Relaxed surfaces of YIrH6 (P3221)

Miller indices refer to the conventional cell with roughly a = 4.5 Å, c = 11.6 Å. A slab's termination, or an adsorbate's site, needn't be the most stable one. Unless it was free, the lattice is the bulk crystal's, which may come from another functional.

A (10-12) slab (72 H, 12 Ir and 12 Y atoms), relaxed in r2SCAN with the first 34 atoms held:
96
Lattice="4.4905 0 0 0 13.966 0 0 0 27.5642" pbc="T T F"
H 1.288 4.99 11.724
H 1.734 0.25 11.762
Y 3.626 10.469 12
Ir 1.472 3.397 12.132
Y 3.975 1.046 12.167
Ir 1.546 8.029 12.167
Ir 1.472 12.661 12.202
Y 3.626 5.589 12.335
H 1.734 1.842 12.573
H 1.288 11.068 12.61
H 0.122 3.37 13.082
H 0.348 8.681 13.073
H 2.844 12.654 13.121
H 1.524 6.733 13.19
H 2.699 8.687 13.154
H 2.409 3.797 13.415
H 0.503 13.141 13.454
H 2.748 0.751 14.11
H 0.163 10.095 14.15
H 0.599 1.238 14.443
H 0.454 5.205 14.41
H 3.769 7.159 14.374
H 2.593 5.211 14.491
H 2.368 10.522 14.482
H 3.533 2.824 14.954
H 3.979 12.05 14.992
Y 1.38 8.303 15.23
Ir 3.718 1.231 15.362
Ir 3.791 5.863 15.397
Ir 3.718 10.495 15.432
Y 1.73 12.846 15.397
Y 1.38 3.423 15.565
H 3.533 8.902 15.84
H 3.979 13.642 15.803
H 2.844 4.696 7.613
H 0.031 0.158 7.683
H 2.805 9.497 7.833
H 0.483 5.288 7.884
H 0.506 9.5 7.947
H 3.942 11.46 7.949
H 2.38 0.726 7.957
H 3.372 6.872 7.971
H 3.974 2.281 8.195
Ir 3.643 5.48 8.839
Ir 3.695 0.834 8.949
Ir 3.842 10.13 8.946
Y 1.616 3.391 9.081
Y 1.253 12.718 9.097
Y 1.606 7.909 9.19
H 3.939 4.054 9.613
H 3.447 13.287 9.575
H 2.243 5.669 9.723
H 2.55 10.784 9.747
H 0.604 0.995 9.842
H 3.769 8.733 9.835
H 0.044 6.286 9.977
H 0.468 10.762 10.008
H 2.776 1.561 10.131
H 0.46 2.884 10.941
H 2.446 12.206 10.974
H 2.841 3.417 11.224
H 0.385 7.345 11.241
H 2.73 7.379 11.218
H 1.52 9.341 11.169
H 0.113 12.678 11.262
H 2.358 1.214 16.302
H 0.485 6.513 16.347
H 2.63 6.547 16.324
H 0.596 10.475 16.341
H 3.765 4.551 16.395
H 0.2 1.686 16.59
H 2.706 11.008 16.623
H 0.531 12.331 17.434
H 2.713 3.13 17.556
H 2.29 7.606 17.587
H 1.524 5.159 17.729
H 2.849 12.897 17.723
H 0.305 3.108 17.817
H 4.488 8.223 17.841
H 1.202 0.604 17.989
H 1.693 9.838 17.951
Y 3.852 5.983 18.374
Y 3.498 1.173 18.467
Y 3.861 10.501 18.483
Ir 1.597 3.762 18.618
Ir 1.45 13.058 18.615
Ir 1.398 8.412 18.725
H 1.728 11.611 19.369
H 1.697 2.432 19.615
H 2.751 4.392 19.617
H 1.127 7.02 19.593
H 0.135 13.166 19.608
H 0.56 4.395 19.731
H 2.729 8.604 19.68
H 2.276 13.734 19.881
H 0.599 9.195 19.951
